Relaxed structures from a DFT study of interstitial H near the interface of SiO2 on the polar faces of 4H-SiC (model 3)

They can include metastable forms and reference structures, such as a clean host or a free molecule. Learned potentials proposed many of the starting structures, and made any amorphous part.

A periodic cell (C91H9O62Si119, net moment 1 μB), relaxed in r2SCAN:
281
Lattice="11.0972 0 0 -0.4268 11.089 0 -0.2774 0.1456 26.3739" pbc="T T T"
C 8.039 0.798 0.644
C 4.131 4.509 0.581
C 3.281 7.496 0.567
C 5.516 9.655 0.649
C 0.043 0.061 0.718
C 5.036 1.536 0.669
C 1.965 2.194 0.723
C 10.136 3.023 0.7
C 7.142 3.775 0.65
C 1.161 5.232 0.721
C 6.322 6.722 0.73
C 9.306 5.979 0.768
C 0.34 8.183 0.768
C 8.518 8.993 0.793
C 2.422 10.42 0.814
Si 9.779 1.272 1.246
Si 3.722 2.763 1.206
Si 2.873 5.751 1.242
Si 6.745 2.038 1.28
Si 0.732 3.508 1.308
Si 8.857 4.254 1.294
Si 5.859 4.996 1.275
Si -0.097 6.467 1.347
Si 8.038 7.215 1.319
Si 5.021 7.951 1.274
Si 7.183 10.193 1.339
Si 4.196 10.895 1.253
Si 2.035 8.668 1.351
Si 10.237 9.456 1.382
Si 1.629 0.553 1.59
C 3.728 2.772 3.135
C 9.739 1.283 3.172
C 6.737 2.032 3.169
C 0.752 3.508 3.202
C 8.863 4.249 3.189
C 5.868 4.995 3.163
C 2.892 5.743 3.154
C -0.089 6.469 3.232
C 8.025 7.226 3.207
C 5.019 7.949 3.171
C 2.045 8.675 3.237
C 7.177 10.169 3.209
C 4.176 10.896 3.169
C 10.185 9.434 3.262
C 1.616 0.551 3.378
Si 6.314 0.303 3.812
Si 3.345 1.056 3.849
Si 8.454 2.52 3.805
Si 5.446 3.272 3.783
Si 2.463 4.014 3.8
Si 10.573 4.745 3.84
Si 7.584 5.485 3.814
Si 4.592 6.225 3.809
Si 6.732 8.441 3.826
Si 3.75 9.174 3.833
Si 8.888 10.662 3.849
Si 0.319 1.802 3.883
Si 1.619 6.954 3.853
Si 9.734 7.705 3.86
Si 0.775 9.896 3.924
C 6.325 0.291 5.698
C 3.319 1.048 5.729
C 8.457 2.523 5.698
C 5.457 3.282 5.676
C 2.466 4.015 5.7
C 10.582 4.749 5.738
C 7.588 5.485 5.716
C 4.596 6.227 5.712
C 6.731 8.435 5.725
C 3.748 9.175 5.724
C 8.88 10.656 5.747
C 0.33 1.797 5.768
C 1.621 6.961 5.75
C 9.728 7.704 5.755
C 0.77 9.91 5.802
Si 6.733 2.031 6.295
Si 3.755 2.778 6.318
Si 8.873 4.25 6.339
Si 5.875 4.995 6.33
Si 4.183 10.908 6.332
Si 1.618 0.562 6.387
Si 9.722 1.295 6.365
Si 0.77 3.523 6.369
Si 2.897 5.728 6.36
Si -0.085 6.474 6.375
Si 8.016 7.208 6.354
Si 5.022 7.947 6.356
Si 2.053 8.681 6.394
Si 10.153 9.424 6.398
Si 7.167 10.155 6.351
C 9.733 1.288 8.248
Si 5.049 1.542 8.236
C 6.806 2.047 8.194
C 3.713 2.812 8.217
C 8.883 4.261 8.227
C 5.87 4.99 8.228
C 8.02 7.212 8.243
C 7.163 10.151 8.249
C 4.164 10.851 8.233
C 1.621 0.565 8.293
C 0.772 3.522 8.266
C 2.893 5.733 8.261
C -0.081 6.485 8.271
C 5.019 7.941 8.253
C 2.044 8.686 8.291
C 10.153 9.429 8.294
Si 7.171 3.77 8.83
Si -0.095 0.068 8.924
Si 8.029 0.788 8.858
Si 2.05 2.295 8.921
Si 10.155 3.013 8.867
Si 4.16 4.497 8.892
Si 1.189 5.248 8.907
Si 9.308 5.99 8.872
Si 6.314 6.719 8.863
Si 3.314 7.448 8.917
Si 0.338 8.205 8.937
Si 8.45 8.925 8.913
Si 5.453 9.663 8.886
Si 2.468 10.409 8.917
H 4.589 1.588 9.972
C 7.997 0.781 10.733
C 7.158 3.764 10.697
C 6.316 6.723 10.747
C -0.112 0.077 10.84
C 2.05 2.302 10.843
C 10.149 3.003 10.752
C 4.144 4.494 10.797
C 1.176 5.252 10.813
C 9.317 5.993 10.762
C 3.299 7.443 10.835
C 8.454 8.917 10.832
C 5.439 9.664 10.779
C 2.456 10.416 10.821
C 0.336 8.22 10.864
C 4.958 1.546 10.996
Si 6.729 2.039 11.301
Si 8.88 4.256 11.31
Si 5.873 4.995 11.316
Si 9.666 1.304 11.426
Si 0.737 3.528 11.419
Si 8.023 7.17 11.435
Si 5.022 7.927 11.399
Si 7.153 10.149 11.393
Si 1.607 0.571 11.451
Si 2.868 5.715 11.482
Si -0.088 6.489 11.462
Si 2.047 8.703 11.5
Si 10.149 9.449 11.514
Si 4.156 10.865 11.464
Si 3.725 2.826 11.579
C 6.717 2.01 13.117
C 8.903 4.267 13.134
C 5.856 4.998 13.135
C 1.607 0.603 13.337
C 0.706 3.533 13.305
C 5.026 7.893 13.277
C 7.139 10.123 13.27
C 4.183 10.877 13.335
C 9.612 1.313 13.354
C -0.067 6.501 13.383
C 8.027 7.125 13.365
C 2.077 8.732 13.444
C 3.778 2.813 13.528
C 2.859 5.692 13.452
C 10.153 9.475 13.48
Si 6.324 0.342 13.795
Si 0.236 1.809 13.851
Si 8.287 2.669 13.874
Si 5.653 3.319 13.923
Si 10.509 4.776 13.891
Si 7.538 5.282 13.888
Si 4.63 6.152 13.875
Si 6.74 8.364 13.852
Si 3.354 1.038 13.959
Si 1.64 7.008 14.046
Si 9.714 7.698 14.018
Si 3.85 9.158 14.004
Si 8.778 10.674 14.004
Si 2.37 3.94 14.091
Si 0.802 10.005 14.079
C 7.175 3.751 15.126
O 6.445 0.559 15.411
O 0.077 1.87 15.463
O 10.209 4.853 15.522
O 4.854 5.952 15.487
H 9.701 7.667 15.501
O 6.709 8.264 15.479
O 3.403 0.863 15.581
O 4.22 9.121 15.636
O 8.461 10.688 15.64
O 2.006 3.665 15.72
O 1.744 7.196 15.687
O 0.999 10.254 15.728
H 7.186 3.751 16.211
Si 0.975 2.654 16.548
Si 5.561 8.742 16.517
Si 7.115 11.106 16.468
Si 2.372 0.178 16.62
Si 10.497 4.894 17.112
Si 4.715 6.051 17.085
Si 1.854 6.757 17.241
O 6.311 9.952 17.298
O 1.666 1.452 17.365
O 7.916 1.21 17.471
O -0.058 3.424 17.526
O 0.599 5.847 17.533
O 3.18 5.892 17.501
O 5.241 7.524 17.532
O 5.506 4.85 17.796
O 2.706 10.538 17.828
O 9.306 5.525 18.015
O 1.813 7.864 18.419
Si 7.609 1.674 18.966
O 7.045 3.187 19.018
Si 5.725 4.101 19.209
Si 9.619 6.279 19.445
O 10.499 7.659 19.432
Si 2.579 10.534 19.441
O 4.471 3.166 19.627
O 6.537 0.686 19.691
Si 0.903 8.224 19.725
O 9.006 1.617 19.781
O 3.837 9.621 19.919
O 1.155 9.833 19.856
O 8.172 6.68 20.018
O 3.066 0.939 20.078
O 5.971 5.223 20.343
O 10.418 5.169 20.335
O 5.88 7.877 20.51
Si 3.853 2.181 20.768
Si 6.765 6.556 20.791
Si 4.78 8.94 21.043
O 1.354 7.616 21.168
Si 6.288 0.605 21.305
Si 9.063 1.698 21.388
O 5.037 1.55 21.68
O 2.927 3.052 21.756
O 9.417 3.196 21.834
Si 10.36 4.502 21.807
O 5.586 10.163 21.756
O 10.142 0.666 21.989
O 7.616 1.235 21.984
O 3.813 8.134 22.044
O 2.803 5.702 22.084
Si 2.47 7.277 22.294
O 0.699 4.152 22.433
O 7.099 6.389 22.371
Si 2.3 4.26 22.619
O 9.65 5.586 22.75
O 8.745 9.643 23.233
Si 8.263 6.006 23.416
Si 9.511 11.06 23.427
O 2.015 7.601 23.853
O -0.116 11.018 24.092
O 2.712 4.199 24.201
O 8.672 7.286 24.294
O 9.041 0.84 24.445
Si 8.064 8.749 24.4
O 7.794 4.909 24.478
O 6.457 8.627 24.497
O 7.145 2.437 24.639
O 5.292 4.151 24.583
O 5.969 11.112 24.64
O 4.087 6.42 24.736
O 3.965 9.123 24.663
Si 3.174 7.744 25.035
Si 3.928 4.837 25.089
Si 7.601 1 25.166
Si 6.769 3.886 25.173
Si 5.392 9.684 25.168
Si 0.831 0.397 25.538
O 1.371 1.972 25.675
O 8.552 9.447 25.767
O 1.755 10.552 25.762
H 4.765 1.664 25.944
H 9.89 3.193 25.976
H 0.829 5.375 25.996
H 6.066 6.87 26.008
H 0.06 8.338 26.044
H 9.068 6.143 26.053

A periodic cell (C91H9O62Si119, net moment 1 μB), relaxed in r2SCAN:
281
Lattice="11.0972 0 0 -0.4268 11.089 0 -0.2774 0.1456 26.3739" pbc="T T T"
C 4.123 4.501 0.587
C 3.272 7.49 0.572
C 0.037 0.056 0.729
C 8.031 0.792 0.653
C 5.029 1.53 0.679
C 1.958 2.188 0.732
C 10.128 3.016 0.708
C 7.135 3.769 0.659
C 1.153 5.225 0.725
C 6.312 6.714 0.741
C 5.508 9.649 0.658
C 9.297 5.972 0.774
C 0.332 8.177 0.774
C 8.509 8.987 0.802
C 2.414 10.414 0.823
Si 3.715 2.756 1.215
Si 2.865 5.744 1.246
Si 9.771 1.267 1.256
Si 6.737 2.031 1.29
Si 0.725 3.502 1.316
Si 8.849 4.247 1.302
Si 5.85 4.986 1.286
Si 8.029 7.209 1.325
Si 5.011 7.946 1.282
Si 4.188 10.888 1.263
Si -0.105 6.46 1.35
Si 2.027 8.662 1.358
Si 10.228 9.45 1.389
Si 7.173 10.188 1.351
Si 1.624 0.548 1.601
C 3.722 2.764 3.146
C 9.73 1.279 3.182
C 6.727 2.024 3.18
C 0.746 3.502 3.21
C 8.855 4.24 3.196
C 5.859 4.984 3.176
C 2.884 5.734 3.159
C -0.097 6.463 3.235
C 8.016 7.22 3.212
C 5.009 7.945 3.18
C 2.039 8.669 3.245
C 7.165 10.166 3.224
C 4.168 10.89 3.179
C 10.176 9.429 3.267
C 1.613 0.546 3.392
Si 6.3 0.3 3.83
Si 8.44 2.513 3.818
Si 5.437 3.259 3.8
Si 2.457 4.005 3.808
Si 10.565 4.739 3.844
Si 7.578 5.478 3.818
Si 4.582 6.219 3.813
Si 6.723 8.435 3.832
Si 3.743 9.172 3.845
Si 3.344 1.049 3.866
Si 0.311 1.796 3.89
Si 1.61 6.947 3.856
Si 9.726 7.699 3.864
Si 0.767 9.889 3.93
Si 8.879 10.656 3.857
C 6.301 0.294 5.724
C 8.44 2.515 5.718
C 5.443 3.258 5.702
C 2.461 4.005 5.713
C 10.572 4.742 5.74
C 7.581 5.478 5.715
C 4.586 6.221 5.711
C 6.722 8.429 5.728
C 3.74 9.176 5.742
C 3.329 1.044 5.752
C 0.322 1.79 5.771
C 1.612 6.953 5.75
C 9.721 7.697 5.756
C 0.761 9.903 5.804
C 8.87 10.65 5.751
Si 6.727 2.022 6.329
Si 3.738 2.775 6.344
Si 8.864 4.245 6.346
Si 5.868 4.99 6.327
Si 1.612 0.555 6.393
Si 9.714 1.287 6.372
Si 0.758 3.517 6.373
Si 2.889 5.722 6.364
Si -0.094 6.467 6.378
Si 8.009 7.202 6.356
Si 5.014 7.938 6.359
Si 2.042 8.671 6.399
Si 10.144 9.417 6.401
Si 7.157 10.15 6.359
Si 4.173 10.897 6.372
C 9.72 1.281 8.25
C 6.737 2.007 8.205
C 3.708 2.766 8.217
C 8.872 4.25 8.229
C 5.871 5.009 8.206
C 8.017 7.205 8.242
C 7.159 10.139 8.249
C 1.605 0.553 8.289
C 0.759 3.516 8.265
C 2.885 5.724 8.257
C -0.089 6.476 8.27
C 5.01 7.938 8.251
C 2.037 8.676 8.29
C 10.146 9.42 8.293
C 4.164 10.895 8.256
Si 7.147 3.753 8.827
Si 10.991 0.058 8.923
Si 8.014 0.779 8.854
Si 5.006 1.552 8.863
Si 2.033 2.282 8.909
Si 10.145 3.006 8.868
Si 4.164 4.48 8.879
Si 1.183 5.241 8.905
Si 9.3 5.979 8.874
Si 6.311 6.721 8.859
Si 3.308 7.438 8.915
Si 0.331 8.197 8.938
Si 8.445 8.916 8.913
Si 5.445 9.661 8.878
Si 2.46 10.404 8.91
H 5.412 3.261 9.545
C 8.004 0.77 10.73
C 10.149 2.995 10.75
C 7.168 3.759 10.704
C 6.318 6.719 10.742
C -0.114 0.067 10.836
C 4.993 1.53 10.763
C 2.043 2.29 10.822
C 4.14 4.498 10.789
C 1.174 5.245 10.809
C 9.318 5.987 10.762
C 3.298 7.437 10.828
C 8.455 8.907 10.829
C 5.442 9.651 10.765
C 2.453 10.408 10.807
C 0.336 8.212 10.861
Si 6.726 2.019 11.291
Si 8.887 4.251 11.312
Si 5.875 4.994 11.315
Si 1.606 0.561 11.437
Si 9.668 1.295 11.423
Si 0.739 3.519 11.41
Si 8.024 7.162 11.434
Si 5.022 7.921 11.389
Si 7.154 10.139 11.385
Si 4.168 10.885 11.393
Si 3.755 2.781 11.476
Si 2.865 5.711 11.478
Si -0.087 6.482 11.461
Si 2.048 8.7 11.49
Si 10.149 9.44 11.512
C 6.718 2.002 13.1
C 8.907 4.261 13.135
C 5.857 4.995 13.13
C 1.606 0.595 13.322
C 0.71 3.525 13.292
C 5.027 7.888 13.265
C 7.14 10.116 13.262
C 4.189 10.887 13.277
C 9.614 1.305 13.351
C 2.863 5.685 13.44
C -0.063 6.494 13.384
C 8.028 7.117 13.364
C 2.08 8.728 13.429
C 3.791 2.788 13.454
C 10.154 9.467 13.478
Si 6.322 0.337 13.775
Si 0.24 1.801 13.843
Si 6.74 8.358 13.846
Si 3.36 1.03 13.92
Si 8.286 2.66 13.864
Si 5.649 3.307 13.896
Si 10.515 4.766 13.888
Si 7.538 5.273 13.886
Si 4.632 6.147 13.867
Si 2.387 3.922 14.047
Si 1.649 7.004 14.039
Si 9.715 7.69 14.017
Si 3.853 9.166 13.967
Si 8.778 10.667 13.999
Si 0.806 10 14.068
C 7.167 3.736 15.114
O 6.44 0.555 15.393
O 3.422 0.851 15.544
O 0.09 1.871 15.456
O 10.21 4.832 15.519
O 4.851 5.949 15.479
H 9.701 7.657 15.501
O 6.701 8.258 15.473
O 4.222 9.148 15.601
O 8.455 10.684 15.634
O 2.047 3.644 15.681
O 1.773 7.203 15.677
O 1.012 10.249 15.716
H 7.174 3.73 16.2
Si 1.011 2.652 16.526
Si 5.545 8.75 16.498
Si 7.106 11.106 16.455
Si 2.399 0.172 16.597
Si 10.51 4.886 17.106
Si 4.708 6.05 17.076
Si 1.863 6.758 17.231
O 1.703 1.45 17.342
O 6.298 9.954 17.285
O 7.907 1.208 17.462
O -0.001 3.432 17.518
O 0.585 5.877 17.504
O 3.174 5.869 17.494
O 5.205 7.538 17.513
O 5.515 4.866 17.798
O 2.728 10.533 17.81
O 9.317 5.495 18.023
O 1.832 7.857 18.417
Si 7.606 1.67 18.959
O 7.044 3.183 19.011
Si 5.729 4.104 19.205
Si 9.63 6.269 19.444
O 10.51 7.65 19.423
Si 2.588 10.531 19.424
O 4.473 3.171 19.621
O 6.533 0.683 19.687
Si 0.913 8.221 19.715
O 9.002 1.609 19.777
O 1.162 9.832 19.834
O 3.841 9.616 19.916
O 8.183 6.673 20.018
O 3.073 0.938 20.061
O 5.981 5.218 20.346
O 10.432 5.169 20.345
O 5.888 7.873 20.508
Si 3.853 2.181 20.757
Si 6.775 6.553 20.791
Si 4.784 8.935 21.039
O 1.361 7.624 21.164
Si 6.285 0.602 21.3
Si 9.059 1.693 21.385
O 5.033 1.548 21.673
O 2.925 3.05 21.746
O 9.417 3.192 21.827
Si 10.363 4.496 21.812
O 5.587 10.161 21.754
O 10.134 0.66 21.994
O 7.611 1.236 21.981
O 3.819 8.127 22.043
O 2.797 5.699 22.084
Si 2.471 7.276 22.291
O 0.698 4.141 22.442
O 7.105 6.388 22.372
Si 2.3 4.253 22.618
O 9.651 5.577 22.758
O 8.738 9.639 23.243
Si 8.264 6 23.422
Si 9.503 11.058 23.433
O 2.013 7.6 23.85
O -0.125 11.016 24.102
O 2.714 4.189 24.199
O 8.669 7.281 24.302
Si 8.058 8.743 24.409
O 9.033 0.838 24.451
O 7.793 4.901 24.481
O 6.451 8.617 24.508
O 7.134 2.429 24.649
O 5.291 4.153 24.588
O 5.964 11.103 24.647
O 4.078 6.414 24.743
O 3.959 9.118 24.671
Si 3.167 7.739 25.038
Si 3.923 4.831 25.094
Si 7.594 0.994 25.175
Si 6.766 3.882 25.18
Si 5.386 9.677 25.176
Si 0.824 0.393 25.548
O 1.364 1.968 25.686
O 8.54 9.444 25.776
O 1.747 10.548 25.772
H 4.758 1.658 25.954
H 9.884 3.185 25.984
H 0.821 5.365 26
H 6.053 6.859 26.019
H 0.054 8.334 26.05
H 9.056 6.132 26.059

A periodic cell (C91H9O62Si119, net moment 1 μB), relaxed in r2SCAN:
281
Lattice="11.0972 0 0 -0.4268 11.089 0 -0.2774 0.1456 26.3739" pbc="T T T"
C 4.122 4.501 0.588
C 3.272 7.489 0.575
C 0.037 0.055 0.731
C 8.031 0.792 0.654
C 5.027 1.529 0.681
C 1.957 2.187 0.733
C 10.128 3.016 0.71
C 7.134 3.769 0.66
C 1.153 5.225 0.729
C 6.311 6.714 0.742
C 5.507 9.649 0.661
C 9.297 5.971 0.775
C 0.332 8.177 0.776
C 8.509 8.989 0.803
C 2.414 10.414 0.826
Si 3.713 2.756 1.215
Si 2.864 5.743 1.25
Si 9.772 1.266 1.255
Si 6.736 2.031 1.291
Si 0.725 3.501 1.319
Si 8.848 4.246 1.303
Si 5.848 4.986 1.287
Si 8.028 7.209 1.323
Si 5.011 7.945 1.285
Si 4.188 10.888 1.267
Si -0.106 6.46 1.353
Si 2.027 8.661 1.36
Si 10.228 9.45 1.391
Si 7.173 10.189 1.354
Si 1.623 0.547 1.604
C 3.718 2.763 3.145
C 9.731 1.277 3.18
C 6.726 2.024 3.181
C 0.745 3.501 3.214
C 8.854 4.24 3.198
C 5.857 4.984 3.177
C 2.883 5.733 3.163
C -0.098 6.462 3.237
C 8.016 7.223 3.21
C 5.009 7.944 3.183
C 2.039 8.668 3.248
C 7.165 10.167 3.226
C 4.168 10.891 3.184
C 10.176 9.428 3.269
C 1.613 0.545 3.394
Si 6.3 0.301 3.835
Si 8.44 2.51 3.814
Si 5.433 3.258 3.797
Si 2.457 4.003 3.813
Si 10.564 4.738 3.847
Si 7.576 5.48 3.814
Si 4.582 6.218 3.818
Si 6.723 8.435 3.834
Si 3.742 9.171 3.848
Si 3.343 1.05 3.871
Si 0.311 1.795 3.892
Si 1.61 6.946 3.859
Si 9.725 7.699 3.865
Si 0.767 9.888 3.932
Si 8.879 10.655 3.859
C 6.3 0.294 5.729
C 8.452 2.499 5.708
C 5.423 3.253 5.692
C 2.46 4.002 5.72
C 10.575 4.742 5.742
C 7.582 5.498 5.706
C 4.584 6.221 5.716
C 6.721 8.432 5.731
C 3.739 9.175 5.745
C 3.328 1.045 5.76
C 0.323 1.788 5.774
C 1.611 6.953 5.753
C 9.721 7.698 5.758
C 0.761 9.902 5.806
C 8.87 10.647 5.753
Si 6.725 2.027 6.343
Si 5.867 4.985 6.341
Si 1.612 0.554 6.396
Si 9.719 1.281 6.375
Si 3.735 2.774 6.36
Si 0.757 3.516 6.376
Si 8.861 4.244 6.35
Si 2.887 5.723 6.366
Si -0.095 6.466 6.38
Si 8.01 7.209 6.359
Si 5.014 7.938 6.362
Si 2.042 8.671 6.401
Si 10.145 9.416 6.404
Si 7.156 10.151 6.362
Si 4.172 10.896 6.374
H 7.151 3.751 6.974
C 6.716 1.996 8.241
C 3.735 2.774 8.244
C 8.895 4.256 8.247
C 5.846 5.003 8.244
C 8.014 7.204 8.246
C 1.606 0.555 8.291
C 9.717 1.281 8.253
C 0.765 3.514 8.267
C 2.88 5.726 8.259
C -0.089 6.479 8.272
C 5.01 7.938 8.253
C 2.036 8.676 8.292
C 10.146 9.42 8.296
C 7.158 10.138 8.251
C 4.161 10.891 8.258
Si 7.156 3.754 8.823
Si 10.99 0.058 8.927
Si 8.012 0.776 8.863
Si 4.999 1.533 8.872
Si 2.042 2.283 8.915
Si 10.154 3.002 8.876
Si 4.146 4.492 8.888
Si 1.179 5.241 8.909
Si 9.304 5.986 8.882
Si 6.307 6.721 8.869
Si 3.307 7.44 8.918
Si 0.331 8.198 8.941
Si 8.444 8.916 8.916
Si 5.445 9.66 8.88
Si 2.457 10.402 8.913
C 8.004 0.77 10.735
C 7.16 3.757 10.697
C 6.317 6.719 10.748
C -0.114 0.066 10.839
C 4.991 1.537 10.756
C 2.044 2.29 10.825
C 10.149 2.993 10.755
C 4.143 4.491 10.782
C 1.174 5.244 10.81
C 9.317 5.987 10.768
C 3.298 7.435 10.83
C 8.455 8.907 10.832
C 5.442 9.653 10.767
C 2.454 10.408 10.809
C 0.336 8.212 10.864
Si 6.721 2.024 11.282
Si 8.879 4.248 11.309
Si 5.874 4.987 11.306
Si 1.606 0.561 11.439
Si 9.667 1.294 11.428
Si 0.739 3.518 11.413
Si 8.023 7.162 11.439
Si 5.022 7.922 11.392
Si 7.153 10.14 11.389
Si 4.17 10.893 11.392
Si 3.759 2.781 11.469
Si 2.87 5.705 11.475
Si -0.087 6.481 11.465
Si 2.049 8.699 11.492
Si 10.149 9.44 11.515
C 6.715 2.003 13.094
C 8.905 4.26 13.133
C 5.856 4.993 13.124
C 1.606 0.594 13.323
C 0.709 3.524 13.294
C 5.027 7.888 13.267
C 7.139 10.116 13.264
C 4.189 10.889 13.275
C 9.613 1.305 13.355
C 2.864 5.683 13.437
C -0.063 6.493 13.386
C 8.027 7.117 13.368
C 2.08 8.728 13.429
C 3.791 2.788 13.45
C 10.154 9.466 13.48
Si 6.322 0.339 13.774
Si 0.239 1.801 13.845
Si 6.739 8.359 13.849
Si 3.36 1.031 13.919
Si 8.283 2.66 13.861
Si 5.647 3.307 13.892
Si 10.512 4.765 13.888
Si 7.536 5.272 13.884
Si 4.632 6.146 13.865
Si 2.388 3.921 14.045
Si 1.65 7.002 14.037
Si 9.715 7.689 14.02
Si 3.853 9.168 13.966
Si 8.777 10.667 14.002
Si 0.806 9.999 14.07
C 7.164 3.735 15.112
O 6.442 0.559 15.391
O 3.423 0.852 15.543
O 0.092 1.871 15.459
O 10.207 4.83 15.519
O 4.852 5.947 15.478
H 9.703 7.658 15.503
O 6.699 8.259 15.476
O 4.22 9.151 15.6
O 8.454 10.682 15.637
O 2.05 3.644 15.68
O 1.776 7.203 15.675
O 1.014 10.249 15.717
H 7.173 3.728 16.197
Si 1.014 2.652 16.526
Si 5.542 8.752 16.499
Si 7.105 11.107 16.455
Si 2.401 0.173 16.597
Si 10.509 4.885 17.105
Si 4.707 6.049 17.075
Si 1.864 6.757 17.229
O 1.706 1.451 17.343
O 6.293 9.957 17.285
O 7.907 1.207 17.463
O 0.003 3.434 17.519
O 0.583 5.881 17.501
O 3.173 5.865 17.491
O 5.2 7.538 17.512
O 5.515 4.867 17.798
O 2.731 10.534 17.811
O 9.317 5.493 18.025
O 1.834 7.855 18.416
Si 7.605 1.67 18.96
O 7.044 3.183 19.011
Si 5.729 4.104 19.205
Si 9.63 6.269 19.444
O 10.512 7.649 19.423
Si 2.589 10.531 19.424
O 4.472 3.172 19.622
O 6.533 0.683 19.688
Si 0.914 8.221 19.714
O 9.002 1.61 19.779
O 1.163 9.832 19.832
O 3.841 9.616 19.917
O 8.183 6.675 20.017
O 3.073 0.937 20.062
O 5.982 5.218 20.346
O 10.43 5.17 20.348
O 5.888 7.874 20.508
Si 3.854 2.181 20.758
Si 6.775 6.554 20.791
Si 4.784 8.935 21.04
O 1.362 7.624 21.164
Si 6.284 0.602 21.301
Si 9.058 1.693 21.386
O 5.034 1.548 21.674
O 2.925 3.05 21.748
O 9.415 3.191 21.829
Si 10.361 4.496 21.814
O 5.586 10.161 21.755
O 10.134 0.661 21.996
O 7.611 1.234 21.983
O 3.82 8.127 22.045
O 2.796 5.699 22.087
Si 2.472 7.276 22.293
O 0.697 4.139 22.442
O 7.107 6.389 22.372
Si 2.3 4.253 22.619
O 9.651 5.575 22.764
O 8.737 9.64 23.243
Si 8.263 6.001 23.424
Si 9.503 11.058 23.435
O 2.014 7.6 23.852
O -0.125 11.014 24.103
O 2.712 4.188 24.201
O 8.669 7.282 24.303
Si 8.058 8.744 24.41
O 9.034 0.838 24.453
O 7.787 4.905 24.484
O 6.451 8.618 24.511
O 7.136 2.43 24.65
O 5.288 4.148 24.591
O 5.963 11.104 24.65
O 4.078 6.413 24.744
O 3.959 9.118 24.674
Si 3.167 7.738 25.04
Si 3.921 4.829 25.096
Si 7.594 0.994 25.176
Si 6.763 3.881 25.182
Si 5.386 9.677 25.179
Si 0.824 0.392 25.55
O 1.362 1.968 25.687
O 8.54 9.446 25.777
O 1.748 10.549 25.774
H 4.758 1.655 25.956
H 9.886 3.186 25.986
H 0.822 5.365 26.004
H 6.051 6.859 26.02
H 9.058 6.131 26.061
H 0.055 8.333 26.052
